Relaxed structures from a DFT study of Ga on Re's site at the I2 stacking fault on (0001) in Re (P63/mmc)

They can include metastable forms and reference structures, such as a clean host or a free molecule. Learned potentials proposed many of the starting structures, and made any amorphous part.

A guest at one site (GaRe143), relaxed in r2SCAN:
144
Lattice="8.2762 -4.7783 0 0 9.5565 0 -1.3794 -0.7964 26.7764" pbc="T T T"
Re 6.895 -2.384 -0.003
Re 5.522 -0.004 -0.003
Re 2.758 4.784 -0.003
Re 1.383 7.163 -0.003
Re 6.896 -3.982 2.205
Re 2.758 -1.594 2.207
Re 4.136 0.797 2.205
Re 6.895 0.796 2.21
Re -0.001 3.185 2.207
Re 2.758 3.184 2.205
Re 4.137 5.574 2.21
Re 0 7.963 2.205
Re 5.516 -1.594 2.26
Re 1.378 0.795 2.272
Re 5.517 3.185 2.262
Re 1.378 5.574 2.26
Re 4.13 -2.389 4.456
Re 6.903 -2.39 4.453
Re -0.006 -0.003 4.453
Re 2.77 -0.002 4.453
Re 5.518 0.012 4.452
Re 1.383 2.4 4.453
Re 4.137 2.389 4.456
Re 6.91 2.388 4.453
Re -0.004 4.771 4.456
Re 2.769 4.773 4.452
Re 5.524 4.79 4.453
Re 1.381 7.173 4.453
Re 5.52 -1.596 6.646
Re 1.378 0.796 6.62
Re 5.514 3.184 6.646
Re 1.378 5.579 6.646
Re 6.898 -3.984 6.727
Re 2.761 -1.591 6.727
Re 4.136 0.792 6.726
Re 6.895 0.797 6.697
Re 0.003 3.186 6.727
Re 2.754 3.186 6.726
Re 4.137 5.573 6.697
Re -0.002 7.966 6.727
Re 4.154 -2.39 8.906
Re 6.893 -2.385 8.916
Re 0.014 0.008 8.888
Re 2.748 0.009 8.885
Re 5.53 -0.009 8.907
Re 1.382 2.376 8.885
Re 4.147 2.395 8.912
Re 6.886 2.387 8.907
Re 0.007 4.793 8.906
Re 2.757 4.793 8.907
Re 5.511 4.77 8.907
Re 1.381 7.162 8.916
Re 6.854 -3.983 11.136
Re 2.777 -1.629 11.137
Re 4.179 0.797 11.135
Re -0.022 3.22 11.137
Re 2.78 3.221 11.135
Re -0.022 7.927 11.136
Re 5.522 -1.597 11.184
Ga 1.381 0.797 11.182
Re 6.897 0.794 11.151
Re 5.509 3.181 11.185
Re 1.379 5.581 11.184
Re 4.136 5.576 11.151
Re 5.498 -3.18 13.386
Re 1.378 -0.83 13.428
Re 4.121 -0.785 13.367
Re 6.883 -0.785 13.386
Re -0.03 1.609 13.428
Re 2.79 1.611 13.434
Re 5.538 1.597 13.385
Re 1.381 3.962 13.367
Re 4.152 3.998 13.385
Re 6.913 3.991 13.367
Re -0.005 6.351 13.386
Re 2.762 6.353 13.386
Re 4.135 -2.388 15.608
Re 6.897 -2.394 15.614
Re -0.002 -0.001 15.616
Re 2.753 -0.002 15.627
Re 5.509 -0.004 15.618
Re 1.375 2.385 15.627
Re 4.131 2.385 15.605
Re 6.894 2.391 15.62
Re -0.001 4.775 15.608
Re 2.751 4.773 15.618
Re 5.518 4.775 15.62
Re 1.376 7.17 15.614
Re 2.76 1.594 17.849
Re 5.515 -3.185 17.853
Re 1.378 -0.797 17.851
Re 4.143 -0.8 17.859
Re 6.9 -0.794 17.852
Re -0.001 1.592 17.851
Re 5.517 1.594 17.854
Re 1.379 3.988 17.859
Re 4.138 3.981 17.854
Re 6.895 3.981 17.857
Re -0.001 6.369 17.853
Re 2.762 6.372 17.852
Re 4.134 -2.391 20.088
Re 6.893 -2.389 20.068
Re -0.003 -0.002 20.09
Re 2.756 -0.001 20.063
Re 5.514 -0.001 20.066
Re 1.377 2.387 20.063
Re 4.139 2.389 20.092
Re 6.896 2.387 20.065
Re -0.003 4.776 20.088
Re 2.756 4.776 20.066
Re 5.515 4.778 20.065
Re 1.377 7.164 20.068
Re 5.521 -3.185 22.312
Re 1.385 -0.797 22.315
Re 4.14 -0.791 22.311
Re 6.895 -0.798 22.314
Re 0.003 1.598 22.315
Re 2.758 1.592 22.315
Re 5.524 1.593 22.313
Re 1.385 3.981 22.311
Re 4.142 3.987 22.313
Re 6.896 3.981 22.313
Re 0.002 6.374 22.312
Re 2.757 6.37 22.314
Re 4.136 -2.391 24.513
Re 6.895 -2.391 24.549
Re -0.002 -0.001 24.509
Re 5.514 -0.001 24.548
Re 4.136 2.388 24.511
Re -0.002 4.777 24.513
Re 2.756 4.776 24.548
Re 1.377 7.166 24.549
Re 2.756 -0.001 24.553
Re 1.377 2.388 24.553
Re 6.895 2.387 24.552
Re 5.515 4.778 24.552
Re 2.767 -3.18 26.771
Re -1.37 -0.791 26.768
Re 1.378 -0.791 26.769
Re 0.004 1.589 26.769
Re 2.767 1.598 26.77
Re 5.515 1.597 26.773
Re -1.37 3.986 26.771
Re 4.141 3.978 26.773

A guest at one site (GaRe143), relaxed in r2SCAN:
144
Lattice="8.2762 -4.7783 0 0 9.5565 0 -1.3794 -0.7964 26.7764" pbc="T T T"
Re 4.141 -2.389 0.026
Re 0.002 0.001 0.041
Re 4.138 2.389 0.027
Re 0.001 4.78 0.026
Re 6.886 -3.979 2.226
Re 2.753 -1.592 2.226
Re 5.523 -1.592 2.228
Re 1.387 0.801 2.225
Re 4.135 0.788 2.227
Re 6.889 0.8 2.226
Re -0.002 3.181 2.226
Re 2.75 3.187 2.227
Re 5.519 3.186 2.227
Re 1.383 5.579 2.228
Re 4.137 5.566 2.226
Re -0.003 7.953 2.226
Re 4.131 -2.383 4.431
Re 0.001 0.001 4.354
Re 4.148 2.395 4.432
Re 0.002 4.769 4.431
Re 6.897 -2.391 4.491
Re 2.758 0.005 4.491
Re 5.519 0.002 4.466
Re 1.383 2.386 4.491
Re 6.903 2.391 4.491
Re 2.761 4.779 4.466
Re 5.522 4.783 4.491
Re 1.378 7.168 4.491
Re 6.909 -3.988 6.667
Re 2.773 -1.6 6.695
Re 5.516 -1.593 6.689
Re 1.369 0.79 6.668
Re 4.139 0.797 6.689
Re 6.898 0.795 6.689
Re 0.001 3.202 6.695
Re 2.76 3.186 6.689
Re 5.503 3.177 6.693
Re 1.378 5.574 6.689
Re 4.138 5.576 6.689
Re 0.001 7.977 6.667
Re 4.124 -2.377 8.922
Re 6.871 -2.383 8.895
Ga 0.002 0.001 8.947
Re 2.779 0.026 8.896
Re 5.522 0.002 8.908
Re 1.412 2.394 8.896
Re 4.159 2.401 8.921
Re 6.912 2.365 8.894
Re 0.003 4.76 8.922
Re 2.762 4.781 8.908
Re 5.504 4.803 8.894
Re 1.371 7.142 8.895
Re 6.875 -3.968 11.187
Re 2.752 -1.586 11.154
Re 5.514 -1.587 11.155
Re 1.405 0.811 11.189
Re 4.147 0.796 11.154
Re 6.894 0.79 11.153
Re 0.002 3.177 11.154
Re 2.763 3.194 11.154
Re 5.523 3.189 11.155
Re 1.383 5.569 11.155
Re 4.131 5.575 11.153
Re 0.001 7.938 11.187
Re 5.519 -3.187 13.371
Re 1.391 -0.802 13.394
Re 4.139 -0.8 13.369
Re 6.903 -0.795 13.358
Re 0.001 1.605 13.394
Re 2.76 1.593 13.361
Re 5.515 1.595 13.37
Re 1.377 3.985 13.369
Re 4.139 3.978 13.37
Re 6.888 3.977 13.377
Re 0 6.372 13.371
Re 2.763 6.375 13.358
Re 4.135 -2.392 15.636
Re 6.894 -2.388 15.626
Re -0.002 -0.001 15.63
Re 2.756 0.002 15.625
Re 5.517 -0.001 15.631
Re 1.38 2.386 15.625
Re 4.134 2.387 15.636
Re 6.897 2.391 15.625
Re -0.004 4.777 15.636
Re 2.757 4.779 15.631
Re 5.519 4.777 15.625
Re 1.379 7.165 15.626
Re 5.52 -3.186 17.833
Re 1.381 -0.796 17.832
Re 4.141 -0.796 17.835
Re 0.001 1.594 17.832
Re 5.516 1.593 17.832
Re 1.381 3.985 17.835
Re 4.137 3.981 17.832
Re 0.001 6.373 17.833
Re 6.899 -0.795 17.857
Re 2.757 1.592 17.86
Re 6.896 3.982 17.859
Re 2.76 6.372 17.857
Re 4.138 -2.389 20.082
Re 6.894 -2.395 20.083
Re 0.001 0.001 20.076
Re 2.755 -0.006 20.082
Re 5.511 0.001 20.082
Re 1.372 2.388 20.082
Re 4.14 2.39 20.081
Re 6.894 2.384 20.083
Re 0 4.778 20.082
Re 2.756 4.772 20.082
Re 5.512 4.779 20.083
Re 1.373 7.168 20.083
Re 5.518 -3.186 22.32
Re 1.38 -0.795 22.323
Re 4.139 -0.796 22.316
Re 6.898 -0.797 22.283
Re 0.002 1.592 22.323
Re 2.759 1.593 22.283
Re 5.518 1.593 22.32
Re 1.38 3.983 22.316
Re 4.139 3.982 22.32
Re 6.897 3.982 22.275
Re 0 6.372 22.32
Re 2.759 6.372 22.283
Re 4.129 -2.395 24.543
Re 6.893 -2.385 24.544
Re -0.008 -0.005 24.544
Re 2.756 0.003 24.542
Re 5.517 -0.005 24.543
Re 1.38 2.385 24.542
Re 4.128 2.383 24.545
Re 6.892 2.393 24.542
Re -0.009 4.773 24.543
Re 2.754 4.781 24.543
Re 5.518 4.773 24.542
Re 1.381 7.162 24.544
Re 5.52 -3.184 26.751
Re 1.382 -0.797 26.75
Re 4.14 -0.796 26.762
Re 0.001 1.595 26.75
Re 5.518 1.594 26.75
Re 1.381 3.983 26.762
Re 4.139 3.981 26.75
Re 0.003 6.372 26.751

A guest at one site (GaRe143), relaxed in r2SCAN:
144
Lattice="8.2762 -4.7783 0 0 9.5565 0 -1.3794 -0.7964 26.7764" pbc="T T T"
Re 1.376 0.794 2.149
Re 5.522 -1.598 2.212
Re 6.894 0.795 2.241
Re 5.507 3.18 2.211
Re 1.377 5.581 2.212
Re 4.135 5.573 2.241
Re 6.895 -3.988 2.262
Re 2.758 -1.59 2.262
Re 4.134 0.791 2.262
Re 0.002 3.184 2.262
Re 2.752 3.185 2.262
Re -0.006 7.966 2.262
Re 0.006 0.003 4.431
Re 2.754 0.005 4.432
Re 1.381 2.382 4.432
Re 4.143 -2.391 4.452
Re 6.888 -2.383 4.463
Re 5.523 -0.002 4.455
Re 4.151 2.397 4.462
Re 6.895 2.387 4.454
Re 0.001 4.783 4.452
Re 2.76 4.783 4.455
Re 5.515 4.777 4.454
Re 1.38 7.156 4.463
Re 6.876 -4.008 6.686
Re 2.788 -1.598 6.686
Re 5.539 -1.607 6.701
Ga 1.379 0.796 6.677
Re 4.154 0.77 6.686
Re 6.895 0.795 6.688
Re 0.01 3.214 6.686
Re 2.744 3.213 6.686
Re 5.492 3.171 6.702
Re 1.378 5.6 6.701
Re 4.136 5.574 6.688
Re -0.033 7.959 6.686
Re 4.14 -2.389 8.907
Re 6.896 -2.386 8.905
Re 0.005 0.003 8.926
Re 2.757 0.005 8.928
Re 5.522 0.002 8.907
Re 1.382 2.385 8.928
Re 4.145 2.393 8.907
Re 6.899 2.389 8.907
Re 0.002 4.78 8.907
Re 2.762 4.781 8.907
Re 5.518 4.78 8.907
Re 1.382 7.165 8.905
Re 6.901 -3.987 11.132
Re 2.759 -1.585 11.132
Re 4.132 0.792 11.133
Re 0.007 3.182 11.132
Re 2.752 3.183 11.133
Re -0.003 7.97 11.132
Re 5.53 -1.6 11.156
Re 1.38 0.797 11.219
Re 6.897 0.797 11.153
Re 5.504 3.178 11.157
Re 1.38 5.589 11.156
Re 4.139 5.575 11.153
Re 5.517 -3.187 13.38
Re 1.378 -0.802 13.379
Re 4.139 -0.797 13.374
Re 6.899 -0.795 13.378
Re -0.005 1.595 13.379
Re 2.765 1.596 13.381
Re 5.518 1.591 13.379
Re 1.379 3.983 13.374
Re 4.137 3.983 13.379
Re 6.896 3.981 13.372
Re -0.001 6.371 13.38
Re 2.761 6.372 13.378
Re 4.136 -2.391 15.631
Re 6.892 -2.388 15.625
Re -0.001 -0.001 15.628
Re 2.756 -0.001 15.616
Re 5.514 -0.003 15.621
Re 1.378 2.387 15.616
Re 4.139 2.39 15.636
Re 6.894 2.389 15.62
Re -0.002 4.777 15.631
Re 2.755 4.777 15.621
Re 5.516 4.776 15.62
Re 1.378 7.162 15.625
Re 5.521 -3.186 17.843
Re 1.382 -0.796 17.844
Re 4.14 -0.793 17.844
Re 6.898 -0.796 17.846
Re 0.002 1.595 17.844
Re 2.759 1.593 17.846
Re 5.521 1.592 17.844
Re 1.383 3.982 17.844
Re 4.14 3.985 17.844
Re 6.897 3.982 17.847
Re 0.001 6.374 17.843
Re 2.76 6.372 17.846
Re 4.138 -2.391 20.066
Re 6.897 -2.391 20.089
Re -0.001 0 20.061
Re 2.757 -0.001 20.09
Re 5.516 -0.002 20.085
Re 1.378 2.388 20.09
Re 4.137 2.388 20.065
Re 6.895 2.388 20.09
Re -0.001 4.779 20.066
Re 2.756 4.778 20.085
Re 5.515 4.777 20.09
Re 1.378 7.168 20.089
Re 5.517 -3.182 22.311
Re 1.379 -0.792 22.306
Re 4.142 -0.798 22.309
Re 6.903 -0.793 22.307
Re 0.004 1.59 22.306
Re 2.765 1.596 22.307
Re 5.516 1.596 22.309
Re 1.38 3.986 22.309
Re 4.14 3.98 22.309
Re 6.903 3.985 22.304
Re 0.003 6.369 22.311
Re 2.765 6.375 22.307
Re 6.893 -2.391 24.532
Re 2.757 0 24.531
Re 5.515 -0.003 24.537
Re 1.378 2.387 24.531
Re 6.894 2.387 24.53
Re 2.755 4.777 24.537
Re 5.514 4.777 24.53
Re 1.376 7.165 24.532
Re 4.135 -2.391 24.57
Re -0.003 -0.002 24.583
Re 4.136 2.388 24.57
Re -0.003 4.776 24.57
Re 5.522 -3.185 26.767
Re 1.389 -0.798 26.769
Re 4.14 -0.788 26.769
Re 6.894 -0.8 26.772
Re 0.003 1.602 26.769
Re 2.759 1.593 26.771
Re 5.526 1.592 26.769
Re 1.387 3.98 26.769
Re 4.142 3.99 26.769
Re 6.894 3.98 26.771
Re 0.002 6.375 26.767
Re 2.754 6.37 26.772

A guest at one site (GaRe143), relaxed in r2SCAN:
144
Lattice="8.2762 -4.7783 0 0 9.5565 0 -1.3794 -0.7964 26.7764" pbc="T T T"
Re 6.892 -2.383 0.002
Re 4.149 2.395 -0.001
Re 1.382 7.16 0.002
Re 6.877 -4.012 2.228
Re 2.788 -1.594 2.229
Re 5.538 -1.607 2.226
Ga 1.377 0.795 2.218
Re 4.152 0.767 2.229
Re 6.895 0.793 2.229
Re 0.014 3.211 2.229
Re 2.74 3.212 2.229
Re 5.491 3.17 2.226
Re 1.377 5.6 2.226
Re 4.134 5.575 2.229
Re -0.036 7.962 2.228
Re 6.891 -2.384 4.449
Re 1.381 7.16 4.449
Re 4.142 -2.388 4.455
Re 0.009 0.005 4.472
Re 2.751 0.007 4.473
Re 5.521 -0.001 4.454
Re 1.382 2.379 4.473
Re 4.149 2.396 4.451
Re 6.896 2.388 4.453
Re 0.002 4.781 4.455
Re 2.76 4.782 4.454
Re 5.517 4.778 4.453
Re 6.896 -3.99 6.657
Re 2.761 -1.59 6.657
Re 5.526 -1.599 6.698
Re 4.135 0.789 6.658
Re 6.896 0.795 6.68
Re 0.003 3.186 6.657
Re 2.75 3.186 6.658
Re 5.505 3.179 6.698
Re 1.378 5.585 6.698
Re 4.137 5.574 6.68
Re -0.007 7.967 6.657
Re 1.378 0.795 6.773
Re 4.136 -2.39 8.907
Re 6.9 -2.388 8.907
Re -0.004 -0.002 8.91
Re 2.766 -0.002 8.911
Re 5.518 0.006 8.907
Re 1.381 2.397 8.911
Re 4.14 2.39 8.907
Re 6.904 2.389 8.907
Re -0.002 4.776 8.907
Re 2.764 4.776 8.907
Re 5.521 4.785 8.907
Re 1.382 7.17 8.907
Re 5.516 -1.591 11.137
Re 1.38 0.796 11.126
Re 5.519 3.186 11.138
Re 1.38 5.573 11.137
Re 6.894 -3.982 11.165
Re 2.759 -1.594 11.167
Re 4.14 0.798 11.165
Re 6.897 0.795 11.156
Re -0.001 3.186 11.167
Re 2.761 3.186 11.165
Re 4.137 5.575 11.156
Re -0.002 7.962 11.165
Re 5.516 -3.183 13.373
Re 1.379 -0.794 13.376
Re 4.141 -0.796 13.378
Re 6.895 -0.799 13.377
Re 0.002 1.591 13.376
Re 2.759 1.593 13.378
Re 5.52 1.595 13.375
Re 1.381 3.984 13.378
Re 4.142 3.983 13.375
Re 6.894 3.98 13.38
Re 0.002 6.369 13.373
Re 2.756 6.371 13.377
Re 4.137 -2.392 15.624
Re 6.897 -2.391 15.631
Re -0.002 -0.001 15.619
Re 2.758 -0.002 15.634
Re 5.516 0 15.63
Re 1.377 2.39 15.634
Re 4.135 2.387 15.622
Re 6.896 2.387 15.633
Re -0.003 4.779 15.624
Re 2.758 4.776 15.63
Re 5.515 4.778 15.633
Re 1.378 7.169 15.631
Re 5.518 -3.183 17.847
Re 1.38 -0.793 17.843
Re 4.142 -0.797 17.845
Re 6.901 -0.794 17.842
Re 0.004 1.591 17.843
Re 2.762 1.595 17.844
Re 5.518 1.594 17.845
Re 1.381 3.985 17.845
Re 4.14 3.981 17.845
Re 6.899 3.983 17.84
Re 0.003 6.37 17.847
Re 2.762 6.373 17.842
Re 4.136 -2.391 20.099
Re 6.895 -2.39 20.076
Re -0.001 -0.001 20.114
Re 2.758 0 20.075
Re 5.516 -0.001 20.082
Re 1.379 2.389 20.075
Re 4.136 2.388 20.099
Re 6.895 2.388 20.075
Re -0.003 4.777 20.099
Re 2.757 4.778 20.082
Re 5.516 4.777 20.075
Re 1.377 7.166 20.076
Re 5.52 -3.184 22.305
Re 1.386 -0.797 22.307
Re 4.14 -0.791 22.308
Re 6.895 -0.799 22.311
Re 0.003 1.599 22.307
Re 2.761 1.594 22.309
Re 5.525 1.593 22.308
Re 1.385 3.98 22.308
Re 4.142 3.988 22.308
Re 6.895 3.981 22.311
Re 0.003 6.373 22.305
Re 2.756 6.371 22.311
Re 4.143 -2.395 24.538
Re -0.002 -0.001 24.475
Re 4.127 2.383 24.538
Re -0.003 4.785 24.538
Re 6.898 -2.392 24.572
Re 2.754 -0.006 24.572
Re 5.514 -0.002 24.551
Re 1.371 2.388 24.572
Re 6.89 2.391 24.573
Re 2.755 4.777 24.551
Re 5.516 4.772 24.573
Re 1.378 7.169 24.572
Re -1.375 -0.794 26.748
Re 1.377 -0.791 26.749
Re 0.003 1.588 26.749
Re 2.762 -3.187 26.766
Re 4.144 -0.797 26.769
Re 5.517 1.59 26.77
Re -1.379 3.986 26.766
Re 1.382 3.987 26.769
Re 4.136 3.983 26.77

A guest at one site (GaRe143), relaxed in r2SCAN:
144
Lattice="8.2762 -4.7783 0 0 9.5565 0 -1.3794 -0.7964 26.7764" pbc="T T T"
Re 4.12 -2.374 -0.001
Ga 0.003 0.002 0.005
Re 4.165 2.405 -0.001
Re 0.004 4.755 -0.001
Re 2.763 -1.598 2.217
Re 5.515 -1.591 2.23
Re 4.141 0.795 2.226
Re 6.895 0.793 2.227
Re -0.002 3.192 2.217
Re 2.759 3.189 2.226
Re 5.508 3.18 2.222
Re 1.379 5.572 2.23
Re 4.134 5.575 2.227
Re 6.9 -3.986 2.25
Re 1.377 0.795 2.251
Re -0.002 7.968 2.25
Re 6.898 -2.391 4.428
Re 2.759 0.006 4.427
Re 5.52 0.001 4.448
Re 1.385 2.386 4.427
Re 6.904 2.39 4.428
Re 2.761 4.78 4.448
Re 5.522 4.784 4.428
Re 1.378 7.169 4.428
Re 4.133 -2.384 4.455
Re 0 0 4.516
Re 4.148 2.395 4.455
Re 0.002 4.771 4.455
Re 6.893 -3.981 6.691
Re 2.758 -1.594 6.694
Re 5.52 -1.593 6.688
Re 1.381 0.797 6.688
Re 4.136 0.792 6.69
Re 6.893 0.799 6.69
Re -0.001 3.186 6.694
Re 2.753 3.186 6.69
Re 5.515 3.184 6.69
Re 1.381 5.577 6.688
Re 4.138 5.57 6.69
Re -0.001 7.96 6.691
Re 4.14 -2.388 8.895
Re 6.899 -2.387 8.909
Re 0.001 0.001 8.884
Re 2.761 0.001 8.91
Re 5.519 0 8.905
Re 1.381 2.39 8.91
Re 4.139 2.39 8.895
Re 6.897 2.39 8.91
Re 0.002 4.779 8.895
Re 2.76 4.78 8.905
Re 5.518 4.777 8.91
Re 1.383 7.168 8.909
Re 6.897 -3.982 11.159
Re 2.759 -1.592 11.155
Re 5.516 -1.595 11.159
Re 1.379 0.796 11.162
Re 4.138 0.795 11.157
Re 6.895 0.797 11.158
Re 0.001 3.185 11.155
Re 2.757 3.186 11.157
Re 5.513 3.183 11.156
Re 1.376 5.574 11.159
Re 4.137 5.573 11.158
Re 0 7.963 11.159
Re 5.519 -3.189 13.384
Re 1.38 -0.796 13.386
Re 4.138 -0.797 13.381
Re 6.897 -0.798 13.366
Re 0.001 1.593 13.386
Re 2.759 1.593 13.368
Re 5.518 1.593 13.384
Re 1.379 3.982 13.381
Re 4.138 3.982 13.384
Re 6.894 3.98 13.359
Re -0.002 6.374 13.384
Re 2.757 6.372 13.366
Re 4.133 -2.392 15.627
Re 6.893 -2.387 15.628
Re -0.005 -0.003 15.626
Re 2.756 0.001 15.627
Re 5.517 -0.003 15.627
Re 1.379 2.386 15.627
Re 4.131 2.385 15.628
Re 6.894 2.391 15.626
Re -0.005 4.776 15.627
Re 2.756 4.779 15.627
Re 5.518 4.774 15.626
Re 1.379 7.163 15.628
Re 5.52 -3.184 17.834
Re 1.381 -0.796 17.833
Re 4.14 -0.796 17.844
Re 0.001 1.594 17.833
Re 5.517 1.593 17.834
Re 1.38 3.983 17.844
Re 4.138 3.982 17.834
Re 0.002 6.372 17.834
Re 6.898 -0.796 17.87
Re 2.759 1.593 17.869
Re 6.898 3.982 17.886
Re 2.76 6.372 17.87
Re 4.142 -2.388 20.082
Re 6.894 -2.393 20.08
Re 0.005 0.003 20.082
Re 2.755 -0.008 20.08
Re 5.511 0.004 20.08
Re 1.37 2.39 20.08
Re 4.138 2.389 20.083
Re 6.895 2.381 20.08
Re 0.003 4.781 20.082
Re 2.758 4.771 20.08
Re 5.51 4.78 20.08
Re 1.374 7.167 20.08
Re 6.898 3.983 22.224
Re 5.518 -3.188 22.343
Re 1.38 -0.788 22.343
Re 4.14 -0.795 22.321
Re 6.898 -0.806 22.294
Re 0.007 1.59 22.343
Re 2.771 1.6 22.294
Re 5.526 1.593 22.342
Re 1.381 3.983 22.321
Re 4.142 3.989 22.342
Re -0.002 6.372 22.343
Re 2.751 6.377 22.294
Re 4.134 -2.39 24.54
Re 6.894 -2.381 24.549
Re -0.009 -0.005 24.525
Re 2.76 -0.001 24.544
Re 5.516 -0.004 24.543
Re 1.379 2.39 24.544
Re 4.125 2.381 24.545
Re 6.894 2.399 24.525
Re -0.003 4.775 24.54
Re 2.754 4.779 24.543
Re 5.524 4.771 24.525
Re 1.385 7.161 24.549
Re 5.49 -3.184 26.766
Re 1.399 -0.765 26.766
Re 4.143 -0.797 26.767
Re 0.037 1.594 26.766
Re 5.538 1.567 26.766
Re 1.382 3.986 26.767
Re 4.126 4.012 26.766
Re -0.013 6.346 26.766
